Na2NbO3F (I4mm)

This crystal was modelled from Rb2NbO3F (I4mm; itself a constructed crystal) by replacing Rb by Na.

Structure relaxed by r2SCAN in our DFT code. Also run on that structure: the hybrid HSE06 (our DFT code). Relaxed separately: PBEsol (our DFT code).

Computing times, on virtual CPUs of a shared Intel Xeon server
Method | k-points | One run
r2SCAN (our DFT code) | 7×7×7 | 71 s on 1 CPU
PBEsol (our DFT code) | 7×7×7 | 49 s on 1 CPU
r2SCAN+D3(BJ)-ATM (our DFT code) | 7×7×7 | 32 s on 1 CPU
HSE06 (our DFT code) | 4×4×4 | 96 s on 1 CPU
HSEsol (our DFT code) | 4×4×4 | 90 s on 1 CPU
RPA@r2SCAN (VASP) | n/a | not given
One run is the wall time to compute the 7-atom cell from scratch, at fixed geometry with those k-points, plus any analysis of its bands, orbitals and charges, which differs between methods. The RPA's time for a cell covers about twenty starts of its program, on the primitive cell and several k-meshes, which count as one run.

A machine-learned potential finds that this structure, once disturbed, distorts and gains at least 18 meV per atom.

{"space_group": "I4mm (No. 107)", "abc_angstrom": [3.914, 3.914, 12.124], "angles": [90, 90, 90], "sites": [["O", "2a", 0, 0, 0.5039], ["O", "4b", 0, 0.5, 0.334], ["F", "2a", 0, 0, 0.1736], ["Na", "2a", 0, 0, 0.9963], ["Na", "2a", 0, 0, 0.6951], ["Nb", "2a", 0, 0, 0.3543]]}

Nb has 1 F at 2.19 and 5 O at 1.81 to 1.97 Å.

Band gap (eV): r2SCAN gives 2.30, HSE06 gives 3.23, PBEsol gives 1.83
Formation energy (eV/atom): r2SCAN gives −2.744, PBEsol gives −2.553
Volume per atom (Å³): r2SCAN gives 13.27, PBEsol gives 13.27
Harmonic-mean hole mass (m_e): r2SCAN gives 1.61, PBEsol gives 1.62
Mean electronic permittivity: r2SCAN gives 3.42, PBEsol gives 3.73
Highest TO phonon at Γ (cm⁻¹): r2SCAN gives 819, PBEsol gives 805

In r2SCAN the gap is indirect; the valence edge is mainly O p; the conduction edge is mainly Nb d.

At 0 K, r2SCAN finds it unstable, with imaginary vibration at the zone centre (down to 38i cm⁻¹). The RPA's numerical error is about 5 meV per atom in a crystal with a clear gap and 15 in one without, or at times three times that, so it doesn't resolve smaller differences. In RPA@r2SCAN (VASP), at the r2SCAN geometry, this crystal's formation energy from the elements is −2.685 eV/atom.